Relaxed structures from a DFT study of an adlayer of atomic O on Sc/Si-terminated ScSi(010) (axes c < a < b)

They can include metastable forms and reference structures, such as a clean host or a free molecule. Learned potentials proposed many of the starting structures, and made any amorphous part.

A slab (OSc32Si32), relaxed in rev-vdW-DF2 with the first 32 atoms held:
65
Lattice="10.8048 0 0 -0.896 10.7675 0 0 0 22.5" pbc="T T F"
Sc 0.619 0.673 6
Sc 6.022 0.673 6
Sc 3.096 3.365 6
Sc 8.499 3.365 6
Sc 0.171 6.057 6
Sc 5.574 6.057 6
Sc 2.648 8.749 6
Sc 8.051 8.749 6
Si 3.321 0.673 6.562
Si 8.723 0.673 6.562
Si 0.395 3.365 6.562
Si 5.798 3.365 6.562
Si 2.873 6.057 6.562
Si 8.275 6.057 6.562
Si -0.053 8.749 6.562
Si 5.35 8.749 6.562
Si 4.559 2.019 8.182
Si 9.961 2.019 8.182
Si 1.634 4.711 8.182
Si 7.036 4.711 8.182
Si 4.111 7.403 8.182
Si 9.514 7.403 8.182
Si 1.186 10.095 8.182
Si 6.588 10.095 8.182
Sc 1.858 2.019 8.744
Sc 7.26 2.019 8.744
Sc 4.335 4.711 8.744
Sc 9.738 4.711 8.744
Sc 1.41 7.403 8.744
Sc 6.812 7.403 8.744
Sc 3.887 10.095 8.744
Sc 9.289 10.095 8.744
Sc 9.942 1.994 10.924
Sc 7.074 4.717 10.928
Sc 4.118 7.437 10.928
Sc 9.527 7.36 10.941
Sc 1.166 10.07 10.924
Sc 6.549 10.101 10.941
Sc 4.531 2.054 10.989
Sc 1.674 4.683 10.988
Si 9.252 10.052 11.442
Si 1.854 2.013 11.461
Si 7.245 2.022 11.512
Si 4.368 4.745 11.456
Si 9.775 4.676 11.535
Si 1.417 7.385 11.512
Si 6.821 7.409 11.478
Si 3.852 10.127 11.535
Si 0.534 0.581 13.027
Si 5.593 6.076 13.12
Si 8.043 8.739 13.145
Si 5.982 0.688 13.2
Si 8.524 3.351 13.176
Si 0.19 6.019 13.2
Si 2.633 8.773 13.176
Si 3.167 3.439 13.302
Sc 8.704 0.656 13.568
Sc 5.814 3.4 13.577
Sc 2.91 6.073 13.576
Sc 8.28 6.059 13.577
Sc -0.065 8.727 13.569
Sc 5.355 8.751 13.576
Sc 3.188 0.772 13.676
Sc 0.505 3.239 13.676
O 2.246 2.442 14.517

A slab (OSc32Si32), relaxed in rev-vdW-DF2 with the first 32 atoms held:
65
Lattice="10.8048 0 0 -0.896 10.7675 0 0 0 22.5" pbc="T T F"
Sc 0.619 0.673 6
Sc 6.022 0.673 6
Sc 3.096 3.365 6
Sc 8.499 3.365 6
Sc 0.171 6.057 6
Sc 5.574 6.057 6
Sc 2.648 8.749 6
Sc 8.051 8.749 6
Si 3.321 0.673 6.562
Si 8.723 0.673 6.562
Si 0.395 3.365 6.562
Si 5.798 3.365 6.562
Si 2.873 6.057 6.562
Si 8.275 6.057 6.562
Si -0.053 8.749 6.562
Si 5.35 8.749 6.562
Si 4.559 2.019 8.182
Si 9.961 2.019 8.182
Si 1.634 4.711 8.182
Si 7.036 4.711 8.182
Si 4.111 7.403 8.182
Si 9.514 7.403 8.182
Si 1.186 10.095 8.182
Si 6.588 10.095 8.182
Sc 1.858 2.019 8.744
Sc 7.26 2.019 8.744
Sc 4.335 4.711 8.744
Sc 9.738 4.711 8.744
Sc 1.41 7.403 8.744
Sc 6.812 7.403 8.744
Sc 3.887 10.095 8.744
Sc 9.289 10.095 8.744
Sc 4.559 2.019 10.938
Sc 9.961 2.019 10.936
Sc 1.653 4.693 10.915
Sc 4.111 7.403 10.936
Sc 6.569 10.112 10.915
Sc 7.051 4.727 10.963
Sc 9.514 7.403 10.956
Sc 1.171 10.078 10.963
Si 1.857 1.995 11.506
Si 7.261 2.042 11.506
Si 4.359 4.713 11.506
Si 9.741 4.701 11.489
Si 1.42 7.4 11.489
Si 6.802 7.405 11.489
Si 3.864 10.092 11.506
Si 9.286 10.104 11.489
Si 0.257 5.978 13.026
Si 7.965 8.827 13.026
Si 0.611 0.621 13.176
Si 6.005 0.689 13.158
Si 3.113 3.349 13.158
Si 8.507 3.417 13.176
Si 5.625 6.069 13.176
Si 2.597 8.736 13.177
Sc 3.309 0.66 13.6
Sc 8.702 0.702 13.573
Sc 0.416 3.336 13.573
Sc 5.809 3.377 13.6
Sc 2.903 6.038 13.573
Sc 5.319 8.767 13.573
Sc 8.488 6.288 13.919
Sc -0.266 8.517 13.919
O 9.514 7.403 15.124

A slab (OSc32Si32), relaxed in rev-vdW-DF2 with the first 32 atoms held:
65
Lattice="10.8048 0 0 -0.896 10.7675 0 0 0 22.5" pbc="T T F"
Sc 0.619 0.673 6
Sc 6.022 0.673 6
Sc 3.096 3.365 6
Sc 8.499 3.365 6
Sc 0.171 6.057 6
Sc 5.574 6.057 6
Sc 2.648 8.749 6
Sc 8.051 8.749 6
Si 3.321 0.673 6.562
Si 8.723 0.673 6.562
Si 0.395 3.365 6.562
Si 5.798 3.365 6.562
Si 2.873 6.057 6.562
Si 8.275 6.057 6.562
Si -0.053 8.749 6.562
Si 5.35 8.749 6.562
Si 4.559 2.019 8.182
Si 9.961 2.019 8.182
Si 1.634 4.711 8.182
Si 7.036 4.711 8.182
Si 4.111 7.403 8.182
Si 9.514 7.403 8.182
Si 1.186 10.095 8.182
Si 6.588 10.095 8.182
Sc 1.858 2.019 8.744
Sc 7.26 2.019 8.744
Sc 4.335 4.711 8.744
Sc 9.738 4.711 8.744
Sc 1.41 7.403 8.744
Sc 6.812 7.403 8.744
Sc 3.887 10.095 8.744
Sc 9.289 10.095 8.744
Sc 9.982 2 10.919
Sc 1.672 4.718 10.94
Sc 7.072 4.677 10.908
Sc 4.054 7.456 10.903
Sc 1.177 10.102 10.93
Sc 6.583 10.056 10.939
Sc 4.571 2.067 10.953
Sc 9.467 7.387 10.953
Si 1.877 2.03 11.495
Si 7.271 1.984 11.474
Si 9.772 4.703 11.474
Si 1.361 7.407 11.486
Si 3.878 10.143 11.486
Si 9.279 10.074 11.495
Si 4.41 4.791 11.603
Si 6.738 7.32 11.602
Si 8.571 3.298 13.042
Si 2.614 8.781 13.115
Si 0.626 0.667 13.157
Si 6.026 0.706 13.171
Si 3.131 3.385 13.162
Si 0.139 6.049 13.171
Si 8.033 8.713 13.163
Si 5.466 6.155 13.444
Sc 8.728 0.64 13.563
Sc 3.327 0.701 13.58
Sc 0.428 3.362 13.563
Sc 5.918 3.456 13.64
Sc 8.194 5.93 13.64
Sc 2.819 6.115 13.577
Sc -0.08 8.739 13.58
Sc 5.288 8.797 13.577
O 6.466 5.235 14.563

A slab (OSc32Si32), relaxed in rev-vdW-DF2 with the first 32 atoms held:
65
Lattice="10.8048 0 0 -0.896 10.7675 0 0 0 22.5" pbc="T T F"
Sc 0.619 0.673 6
Sc 6.022 0.673 6
Sc 3.096 3.365 6
Sc 8.499 3.365 6
Sc 0.171 6.057 6
Sc 5.574 6.057 6
Sc 2.648 8.749 6
Sc 8.051 8.749 6
Si 3.321 0.673 6.562
Si 8.723 0.673 6.562
Si 0.395 3.365 6.562
Si 5.798 3.365 6.562
Si 2.873 6.057 6.562
Si 8.275 6.057 6.562
Si -0.053 8.749 6.562
Si 5.35 8.749 6.562
Si 4.559 2.019 8.182
Si 9.961 2.019 8.182
Si 1.634 4.711 8.182
Si 7.036 4.711 8.182
Si 4.111 7.403 8.182
Si 9.514 7.403 8.182
Si 1.186 10.095 8.182
Si 6.588 10.095 8.182
Sc 1.858 2.019 8.744
Sc 7.26 2.019 8.744
Sc 4.335 4.711 8.744
Sc 9.738 4.711 8.744
Sc 1.41 7.403 8.744
Sc 6.812 7.403 8.744
Sc 3.887 10.095 8.744
Sc 9.289 10.095 8.744
Sc 4.538 2.009 10.944
Sc 9.91 2.019 10.939
Sc 1.629 4.685 10.942
Sc 7.046 4.733 10.944
Sc 4.136 7.411 10.942
Sc 9.57 7.399 10.939
Sc 1.194 10.04 10.939
Sc 6.584 10.146 10.939
Si 1.815 1.969 11.42
Si 6.859 7.451 11.42
Si 4.336 4.71 11.489
Si 9.74 4.71 11.521
Si 3.889 10.094 11.521
Si 9.291 10.093 11.479
Si 7.216 2.06 11.558
Si 1.458 7.359 11.559
Si 2.979 3.239 13.033
Si 5.69 6.186 13.031
Si 0.609 0.66 13.133
Si 8.064 8.761 13.134
Si 5.997 0.725 13.204
Si 8.448 3.386 13.202
Si 0.224 6.036 13.203
Si 2.674 8.7 13.203
Sc 3.297 0.647 13.577
Sc 8.731 0.666 13.582
Sc 0.373 3.337 13.575
Sc 8.3 6.082 13.576
Sc -0.057 8.753 13.584
Sc 5.376 8.776 13.575
Sc 5.574 3.572 13.823
Sc 3.098 5.852 13.824
O 4.339 4.711 14.845

A slab (O3Sc32Si32), relaxed in rev-vdW-DF2 with the first 32 atoms held:
67
Lattice="10.8048 0 0 -0.896 10.7675 0 0 0 22.5" pbc="T T F"
Sc 0.619 0.673 6
Sc 6.022 0.673 6
Sc 3.096 3.365 6
Sc 8.499 3.365 6
Sc 0.171 6.057 6
Sc 5.574 6.057 6
Sc 2.648 8.749 6
Sc 8.051 8.749 6
Si 3.321 0.673 6.562
Si 8.723 0.673 6.562
Si 0.395 3.365 6.562
Si 5.798 3.365 6.562
Si 2.873 6.057 6.562
Si 8.275 6.057 6.562
Si -0.053 8.749 6.562
Si 5.35 8.749 6.562
Si 4.559 2.019 8.182
Si 9.961 2.019 8.182
Si 1.634 4.711 8.182
Si 7.036 4.711 8.182
Si 4.111 7.403 8.182
Si 9.514 7.403 8.182
Si 1.186 10.095 8.182
Si 6.588 10.095 8.182
Sc 1.858 2.019 8.744
Sc 7.26 2.019 8.744
Sc 4.335 4.711 8.744
Sc 9.738 4.711 8.744
Sc 1.41 7.403 8.744
Sc 6.812 7.403 8.744
Sc 3.887 10.095 8.744
Sc 9.289 10.095 8.744
Sc 9.901 2.001 10.906
Sc 7.08 4.732 10.925
Sc 4.144 7.445 10.905
Sc 6.545 10.131 10.933
Sc 1.676 4.655 11.029
Sc 9.566 7.366 10.961
Sc 1.17 10.05 10.961
Sc 4.499 2.048 11.053
Si 1.802 1.973 11.415
Si 4.373 4.749 11.425
Si 6.87 7.448 11.443
Si 9.229 10.035 11.418
Si 1.444 7.348 11.538
Si 3.871 10.126 11.524
Si 7.202 2.041 11.551
Si 9.774 4.691 11.553
Si 0.459 0.623 12.905
Si 5.677 6.151 13.007
Si 2.717 8.691 13.072
Si 5.915 0.708 13.227
Si 3.09 3.264 13.203
Si 8.479 3.371 13.193
Si 0.222 6.037 13.234
Si 8.086 8.755 13.153
Sc 8.667 0.666 13.582
Sc 8.294 6.074 13.601
Sc 5.386 8.754 13.575
Sc 0.431 3.237 13.66
Sc 5.714 3.492 13.658
Sc 3.034 5.953 13.655
Sc 0.063 8.871 13.889
Sc 2.831 0.45 14.189
O 3.937 4.251 14.424
O 2.166 2.425 14.452
O 0.968 9.947 15.223

A slab (O3Sc32Si32), relaxed in rev-vdW-DF2 with the first 32 atoms held:
67
Lattice="10.8048 0 0 -0.896 10.7675 0 0 0 22.5" pbc="T T F"
Sc 0.619 0.673 6
Sc 6.022 0.673 6
Sc 3.096 3.365 6
Sc 8.499 3.365 6
Sc 0.171 6.057 6
Sc 5.574 6.057 6
Sc 2.648 8.749 6
Sc 8.051 8.749 6
Si 3.321 0.673 6.562
Si 8.723 0.673 6.562
Si 0.395 3.365 6.562
Si 5.798 3.365 6.562
Si 2.873 6.057 6.562
Si 8.275 6.057 6.562
Si -0.053 8.749 6.562
Si 5.35 8.749 6.562
Si 4.559 2.019 8.182
Si 9.961 2.019 8.182
Si 1.634 4.711 8.182
Si 7.036 4.711 8.182
Si 4.111 7.403 8.182
Si 9.514 7.403 8.182
Si 1.186 10.095 8.182
Si 6.588 10.095 8.182
Sc 1.858 2.019 8.744
Sc 7.26 2.019 8.744
Sc 4.335 4.711 8.744
Sc 9.738 4.711 8.744
Sc 1.41 7.403 8.744
Sc 6.812 7.403 8.744
Sc 3.887 10.095 8.744
Sc 9.289 10.095 8.744
Sc 9.991 1.962 10.887
Sc 6.999 4.787 10.884
Sc 9.545 7.357 10.948
Sc 4.109 7.455 10.902
Sc 1.203 10.035 10.907
Sc 4.569 2.063 11.001
Sc 1.631 4.664 11
Sc 6.585 10.179 10.951
Si 1.884 1.972 11.425
Si 6.842 7.499 11.414
Si 9.294 10.035 11.449
Si 4.297 4.729 11.451
Si 1.426 7.351 11.534
Si 3.902 10.137 11.509
Si 9.687 4.641 11.647
Si 7.289 2.125 11.672
Si 5.563 6.233 12.928
Si 0.694 0.571 12.997
Si 6.036 0.744 13.229
Si 0.174 6.003 13.224
Si 2.665 8.734 13.173
Si 8.059 8.762 13.161
Si 3.023 3.298 13.293
Si 8.484 3.372 13.336
Sc 3.324 0.667 13.578
Sc 8.876 0.698 13.626
Sc 0.362 3.17 13.624
Sc 8.161 6.064 13.612
Sc -0.056 8.708 13.576
Sc 5.368 8.817 13.576
Sc 2.962 5.97 13.677
Sc 5.683 3.7 13.803
O 9.389 2.502 14.511
O 3.89 4.327 14.549
O 7.556 4.254 14.479

A slab (O3Sc32Si32), relaxed in rev-vdW-DF2 with the first 32 atoms held:
67
Lattice="10.8048 0 0 -0.896 10.7675 0 0 0 22.5" pbc="T T F"
Sc 0.619 0.673 6
Sc 6.022 0.673 6
Sc 3.096 3.365 6
Sc 8.499 3.365 6
Sc 0.171 6.057 6
Sc 5.574 6.057 6
Sc 2.648 8.749 6
Sc 8.051 8.749 6
Si 3.321 0.673 6.562
Si 8.723 0.673 6.562
Si 0.395 3.365 6.562
Si 5.798 3.365 6.562
Si 2.873 6.057 6.562
Si 8.275 6.057 6.562
Si -0.053 8.749 6.562
Si 5.35 8.749 6.562
Si 4.559 2.019 8.182
Si 9.961 2.019 8.182
Si 1.634 4.711 8.182
Si 7.036 4.711 8.182
Si 4.111 7.403 8.182
Si 9.514 7.403 8.182
Si 1.186 10.095 8.182
Si 6.588 10.095 8.182
Sc 1.858 2.019 8.744
Sc 7.26 2.019 8.744
Sc 4.335 4.711 8.744
Sc 9.738 4.711 8.744
Sc 1.41 7.403 8.744
Sc 6.812 7.403 8.744
Sc 3.887 10.095 8.744
Sc 9.289 10.095 8.744
Sc 9.895 1.942 10.936
Sc 7.097 4.776 10.924
Sc 9.623 7.302 10.9
Sc 4.182 7.476 10.936
Sc 1.126 10.029 10.924
Sc 6.499 10.177 10.905
Sc 4.486 2.086 11.005
Sc 1.696 4.654 11.018
Si 1.788 1.947 11.413
Si 4.401 4.787 11.413
Si 7.203 2.088 11.516
Si 9.793 4.63 11.534
Si 1.495 7.354 11.534
Si 6.941 7.54 11.527
Si 9.164 9.955 11.527
Si 3.814 10.146 11.516
Si 0.478 0.537 13.02
Si 5.698 6.209 13.02
Si 5.897 0.787 13.112
Si 8.491 3.338 13.207
Si 3.089 3.372 13.167
Si 0.255 5.98 13.184
Si 2.675 8.759 13.207
Si 8.148 8.659 13.435
Sc 8.588 0.578 13.634
Sc 3.133 0.724 13.641
Sc 0.449 3.191 13.647
Sc 5.731 3.547 13.641
Sc 3.05 6.017 13.647
Sc 8.358 6.03 13.577
Sc -0.019 8.668 13.577
Sc 5.433 8.891 13.634
O 2.234 2.433 14.408
O 3.954 4.301 14.408
O 7.16 9.569 14.565

A slab (O3Sc32Si32), relaxed in rev-vdW-DF2 with the first 32 atoms held:
67
Lattice="10.8048 0 0 -0.896 10.7675 0 0 0 22.5" pbc="T T F"
Sc 0.619 0.673 6
Sc 6.022 0.673 6
Sc 3.096 3.365 6
Sc 8.499 3.365 6
Sc 0.171 6.057 6
Sc 5.574 6.057 6
Sc 2.648 8.749 6
Sc 8.051 8.749 6
Si 3.321 0.673 6.562
Si 8.723 0.673 6.562
Si 0.395 3.365 6.562
Si 5.798 3.365 6.562
Si 2.873 6.057 6.562
Si 8.275 6.057 6.562
Si -0.053 8.749 6.562
Si 5.35 8.749 6.562
Si 4.559 2.019 8.182
Si 9.961 2.019 8.182
Si 1.634 4.711 8.182
Si 7.036 4.711 8.182
Si 4.111 7.403 8.182
Si 9.514 7.403 8.182
Si 1.186 10.095 8.182
Si 6.588 10.095 8.182
Sc 1.858 2.019 8.744
Sc 7.26 2.019 8.744
Sc 4.335 4.711 8.744
Sc 9.738 4.711 8.744
Sc 1.41 7.403 8.744
Sc 6.812 7.403 8.744
Sc 3.887 10.095 8.744
Sc 9.289 10.095 8.744
Sc 9.911 2.027 10.917
Sc 7.068 4.705 10.9
Sc 4.103 7.434 10.9
Sc 1.198 10.045 10.917
Sc 4.518 2.02 11.037
Sc 1.639 4.67 11.037
Sc 9.532 7.389 10.996
Sc 6.573 10.112 10.996
Si 1.813 1.97 11.404
Si 4.338 4.714 11.376
Si 6.856 7.451 11.417
Si 9.272 10.075 11.395
Si 7.217 2.033 11.56
Si 9.741 4.709 11.582
Si 1.428 7.361 11.56
Si 3.885 10.098 11.582
Si 5.588 6.073 12.86
Si 0.532 0.578 12.979
Si 3.076 3.343 13.158
Si 8.474 3.388 13.219
Si 2.674 8.726 13.219
Si 5.988 0.677 13.277
Si 0.177 6.024 13.277
Si 8.123 8.827 13.259
Sc 8.726 0.682 13.591
Sc -0.044 8.753 13.592
Sc 3.179 0.713 13.661
Sc 0.447 3.228 13.661
Sc 5.714 3.489 13.655
Sc 3.003 5.984 13.655
Sc 8.15 6.169 13.69
Sc 5.471 8.634 13.69
O 2.214 2.406 14.403
O 3.931 4.272 14.404
O 7.233 7.86 14.511

A slab (O6Sc32Si32), relaxed in rev-vdW-DF2 with the first 32 atoms held:
70
Lattice="10.8048 0 0 -0.896 10.7675 0 0 0 22.5" pbc="T T F"
Sc 0.619 0.673 6
Sc 6.022 0.673 6
Sc 3.096 3.365 6
Sc 8.499 3.365 6
Sc 0.171 6.057 6
Sc 5.574 6.057 6
Sc 2.648 8.749 6
Sc 8.051 8.749 6
Si 3.321 0.673 6.562
Si 8.723 0.673 6.562
Si 0.395 3.365 6.562
Si 5.798 3.365 6.562
Si 2.873 6.057 6.562
Si 8.275 6.057 6.562
Si -0.053 8.749 6.562
Si 5.35 8.749 6.562
Si 4.559 2.019 8.182
Si 9.961 2.019 8.182
Si 1.634 4.711 8.182
Si 7.036 4.711 8.182
Si 4.111 7.403 8.182
Si 9.514 7.403 8.182
Si 1.186 10.095 8.182
Si 6.588 10.095 8.182
Sc 1.858 2.019 8.744
Sc 7.26 2.019 8.744
Sc 4.335 4.711 8.744
Sc 9.738 4.711 8.744
Sc 1.41 7.403 8.744
Sc 6.812 7.403 8.744
Sc 3.887 10.095 8.744
Sc 9.289 10.095 8.744
Sc 9.966 1.987 10.863
Sc 7.02 4.771 10.878
Sc 4.108 7.456 10.874
Sc 1.231 10.03 10.948
Sc 1.603 4.644 11.046
Sc 9.547 7.342 10.998
Sc 6.565 10.166 10.962
Sc 4.543 2.013 11.067
Si 9.27 10.034 11.317
Si 1.854 1.961 11.388
Si 4.295 4.705 11.362
Si 6.855 7.495 11.442
Si 1.421 7.332 11.572
Si 3.915 10.113 11.569
Si 7.261 2.106 11.718
Si 9.7 4.667 11.725
Si 0.554 0.545 12.813
Si 5.504 6.132 12.769
Si 8.206 8.87 13.034
Si 2.754 8.662 13.091
Si 3.08 3.252 13.164
Si 5.964 0.701 13.309
Si 8.463 3.442 13.34
Si 0.179 6.029 13.312
Sc 8.801 0.71 13.663
Sc 2.975 5.939 13.661
Sc 0.43 3.058 13.778
Sc 5.683 3.643 13.776
Sc 5.545 8.626 13.866
Sc 0.093 8.845 13.946
Sc 7.81 6.34 14.096
Sc 2.897 0.414 14.195
O 2.216 2.371 14.439
O 3.876 4.252 14.43
O 9.375 2.547 14.48
O 7.535 4.307 14.472
O 6.701 7.594 15.034
O 0.999 9.952 15.242

A slab (O6Sc32Si32), relaxed in rev-vdW-DF2 with the first 32 atoms held:
70
Lattice="10.8048 0 0 -0.896 10.7675 0 0 0 22.5" pbc="T T F"
Sc 0.619 0.673 6
Sc 6.022 0.673 6
Sc 3.096 3.365 6
Sc 8.499 3.365 6
Sc 0.171 6.057 6
Sc 5.574 6.057 6
Sc 2.648 8.749 6
Sc 8.051 8.749 6
Si 3.321 0.673 6.562
Si 8.723 0.673 6.562
Si 0.395 3.365 6.562
Si 5.798 3.365 6.562
Si 2.873 6.057 6.562
Si 8.275 6.057 6.562
Si -0.053 8.749 6.562
Si 5.35 8.749 6.562
Si 4.559 2.019 8.182
Si 9.961 2.019 8.182
Si 1.634 4.711 8.182
Si 7.036 4.711 8.182
Si 4.111 7.403 8.182
Si 9.514 7.403 8.182
Si 1.186 10.095 8.182
Si 6.588 10.095 8.182
Sc 1.858 2.019 8.744
Sc 7.26 2.019 8.744
Sc 4.335 4.711 8.744
Sc 9.738 4.711 8.744
Sc 1.41 7.403 8.744
Sc 6.812 7.403 8.744
Sc 3.887 10.095 8.744
Sc 9.289 10.095 8.744
Sc 10.004 1.958 10.863
Sc 7.028 4.807 10.888
Sc 4.105 7.456 10.879
Sc 1.176 10.005 10.942
Sc 1.651 4.601 11.046
Sc 9.525 7.342 10.971
Sc 6.506 10.204 11.005
Sc 4.586 2.042 11.085
Si 1.879 1.93 11.394
Si 4.344 4.749 11.428
Si 6.824 7.524 11.44
Si 9.21 10.01 11.408
Si 1.394 7.279 11.477
Si 3.865 10.143 11.498
Si 7.314 2.141 11.597
Si 9.729 4.631 11.686
Si 0.589 0.517 12.841
Si 5.565 6.256 12.946
Si 2.635 8.611 12.954
Si 3.131 3.186 13.206
Si 8.037 8.772 13.193
Si 8.484 3.388 13.311
Si 0.201 5.999 13.261
Si 5.968 0.848 13.393
Sc 8.778 0.691 13.636
Sc 2.979 5.912 13.655
Sc 8.181 6.08 13.651
Sc 5.219 8.929 13.726
Sc 0.477 3.015 13.8
Sc 5.74 3.677 13.799
Sc 0.055 8.819 13.935
Sc 3.035 0.24 14.358
O 2.274 2.257 14.431
O 9.407 2.499 14.445
O 3.886 4.225 14.449
O 7.603 4.274 14.483
O 4.218 10.562 14.572
O 0.972 9.826 15.291

A slab (O6Sc32Si32), relaxed in rev-vdW-DF2 with the first 32 atoms held:
70
Lattice="10.8048 0 0 -0.896 10.7675 0 0 0 22.5" pbc="T T F"
Sc 0.619 0.673 6
Sc 6.022 0.673 6
Sc 3.096 3.365 6
Sc 8.499 3.365 6
Sc 0.171 6.057 6
Sc 5.574 6.057 6
Sc 2.648 8.749 6
Sc 8.051 8.749 6
Si 3.321 0.673 6.562
Si 8.723 0.673 6.562
Si 0.395 3.365 6.562
Si 5.798 3.365 6.562
Si 2.873 6.057 6.562
Si 8.275 6.057 6.562
Si -0.053 8.749 6.562
Si 5.35 8.749 6.562
Si 4.559 2.019 8.182
Si 9.961 2.019 8.182
Si 1.634 4.711 8.182
Si 7.036 4.711 8.182
Si 4.111 7.403 8.182
Si 9.514 7.403 8.182
Si 1.186 10.095 8.182
Si 6.588 10.095 8.182
Sc 1.858 2.019 8.744
Sc 7.26 2.019 8.744
Sc 4.335 4.711 8.744
Sc 9.738 4.711 8.744
Sc 1.41 7.403 8.744
Sc 6.812 7.403 8.744
Sc 3.887 10.095 8.744
Sc 9.289 10.095 8.744
Sc 9.971 1.978 10.862
Sc 7.012 4.762 10.867
Sc 4.103 7.446 10.867
Sc 1.217 10.028 10.939
Sc 1.606 4.65 11.047
Sc 9.532 7.365 11.036
Sc 6.58 10.141 10.998
Sc 4.546 2.018 11.065
Si 9.264 10.034 11.336
Si 1.858 1.969 11.385
Si 4.298 4.713 11.37
Si 6.859 7.489 11.409
Si 1.413 7.33 11.563
Si 3.912 10.114 11.557
Si 7.262 2.093 11.702
Si 9.693 4.664 11.719
Si 0.57 0.551 12.801
Si 5.518 6.14 12.796
Si 2.744 8.661 13.078
Si 3.087 3.253 13.162
Si 8.175 8.842 13.235
Si 5.958 0.705 13.304
Si 8.479 3.388 13.328
Si 0.179 6.021 13.32
Sc 8.822 0.699 13.647
Sc 2.98 5.939 13.659
Sc 5.496 8.674 13.703
Sc 0.434 3.06 13.781
Sc 5.694 3.641 13.769
Sc 7.998 6.194 13.824
Sc 0.1 8.86 13.95
Sc 2.915 0.417 14.189
O 2.223 2.37 14.435
O 3.884 4.25 14.427
O 9.392 2.522 14.494
O 7.554 4.272 14.458
O 7.222 7.911 14.542
O 1.017 9.965 15.244

A slab (O6Sc32Si32), relaxed in rev-vdW-DF2 with the first 32 atoms held:
70
Lattice="10.8048 0 0 -0.896 10.7675 0 0 0 22.5" pbc="T T F"
Sc 0.619 0.673 6
Sc 6.022 0.673 6
Sc 3.096 3.365 6
Sc 8.499 3.365 6
Sc 0.171 6.057 6
Sc 5.574 6.057 6
Sc 2.648 8.749 6
Sc 8.051 8.749 6
Si 3.321 0.673 6.562
Si 8.723 0.673 6.562
Si 0.395 3.365 6.562
Si 5.798 3.365 6.562
Si 2.873 6.057 6.562
Si 8.275 6.057 6.562
Si -0.053 8.749 6.562
Si 5.35 8.749 6.562
Si 4.559 2.019 8.182
Si 9.961 2.019 8.182
Si 1.634 4.711 8.182
Si 7.036 4.711 8.182
Si 4.111 7.403 8.182
Si 9.514 7.403 8.182
Si 1.186 10.095 8.182
Si 6.588 10.095 8.182
Sc 1.858 2.019 8.744
Sc 7.26 2.019 8.744
Sc 4.335 4.711 8.744
Sc 9.738 4.711 8.744
Sc 1.41 7.403 8.744
Sc 6.812 7.403 8.744
Sc 3.887 10.095 8.744
Sc 9.289 10.095 8.744
Sc 9.956 1.976 10.865
Sc 7.026 4.752 10.854
Sc 4.115 7.429 10.861
Sc 1.165 10.066 10.858
Sc 4.546 2.003 11.05
Sc 9.557 7.344 11.007
Sc 6.53 10.132 11.012
Sc 1.611 4.702 11.06
Si 4.306 4.699 11.343
Si 1.846 1.998 11.375
Si 6.875 7.489 11.392
Si 9.24 10.026 11.368
Si 7.26 2.088 11.694
Si 9.7 4.653 11.723
Si 1.474 7.402 11.674
Si 3.84 10.052 11.695
Si 5.557 6.101 12.733
Si 0.59 0.538 12.849
Si 3.069 3.385 13.125
Si 8.067 8.81 13.23
Si 6.003 0.696 13.326
Si 8.488 3.363 13.327
Si 0.181 6.013 13.334
Si 2.534 8.847 13.444
Sc 8.832 0.671 13.636
Sc -0.129 8.774 13.602
Sc 3.15 0.764 13.672
Sc 0.44 3.064 13.766
Sc 5.71 3.619 13.754
Sc 3.067 6.065 13.768
Sc 8.018 6.162 13.812
Sc 5.391 8.566 13.816
O 2.252 2.445 14.427
O 3.915 4.318 14.409
O 9.4 2.502 14.494
O 7.559 4.247 14.459
O 7.153 7.844 14.547
O 3.559 7.928 14.53

A slab (O8Sc32Si32), relaxed in rev-vdW-DF2 with the first 32 atoms held:
72
Lattice="10.8048 0 0 -0.896 10.7675 0 0 0 22.5" pbc="T T F"
Sc 0.619 0.673 6
Sc 6.022 0.673 6
Sc 3.096 3.365 6
Sc 8.499 3.365 6
Sc 0.171 6.057 6
Sc 5.574 6.057 6
Sc 2.648 8.749 6
Sc 8.051 8.749 6
Si 3.321 0.673 6.562
Si 8.723 0.673 6.562
Si 0.395 3.365 6.562
Si 5.798 3.365 6.562
Si 2.873 6.057 6.562
Si 8.275 6.057 6.562
Si -0.053 8.749 6.562
Si 5.35 8.749 6.562
Si 4.559 2.019 8.182
Si 9.961 2.019 8.182
Si 1.634 4.711 8.182
Si 7.036 4.711 8.182
Si 4.111 7.403 8.182
Si 9.514 7.403 8.182
Si 1.186 10.095 8.182
Si 6.588 10.095 8.182
Sc 1.858 2.019 8.744
Sc 7.26 2.019 8.744
Sc 4.335 4.711 8.744
Sc 9.738 4.711 8.744
Sc 1.41 7.403 8.744
Sc 6.812 7.403 8.744
Sc 3.887 10.095 8.744
Sc 9.289 10.095 8.744
Sc 10.032 2.004 10.865
Sc 7.01 4.772 10.869
Sc 4.059 7.425 10.867
Sc 1.229 10.025 10.945
Sc 1.61 4.641 11.042
Sc 4.63 1.993 11.097
Sc 9.473 7.391 11.073
Sc 6.564 10.168 11.103
Si 1.929 1.976 11.345
Si 4.308 4.691 11.38
Si 6.764 7.472 11.365
Si 9.27 10.078 11.367
Si 1.359 7.309 11.506
Si 3.916 10.1 11.535
Si 7.346 2.113 11.62
Si 9.706 4.689 11.732
Si 0.697 0.608 12.774
Si 5.484 6.139 12.813
Si 2.644 8.608 12.986
Si 3.14 3.194 13.163
Si 8.039 8.773 13.15
Si 8.502 3.389 13.307
Si 0.16 6.079 13.331
Si 6.073 0.793 13.455
Sc 2.963 5.903 13.663
Sc 8.958 0.65 13.784
Sc 0.524 3.083 13.812
Sc 5.717 3.616 13.799
Sc 7.982 6.17 13.804
Sc 5.298 8.779 13.803
Sc 0.029 9.023 14.123
Sc 3.19 0.291 14.329
O 2.292 2.267 14.396
O 9.451 2.546 14.443
O 3.891 4.222 14.434
O 7.583 4.257 14.445
O 7.107 7.895 14.404
O 8.869 9.681 14.422
O 4.341 10.481 14.6
O 1.116 9.981 15.354
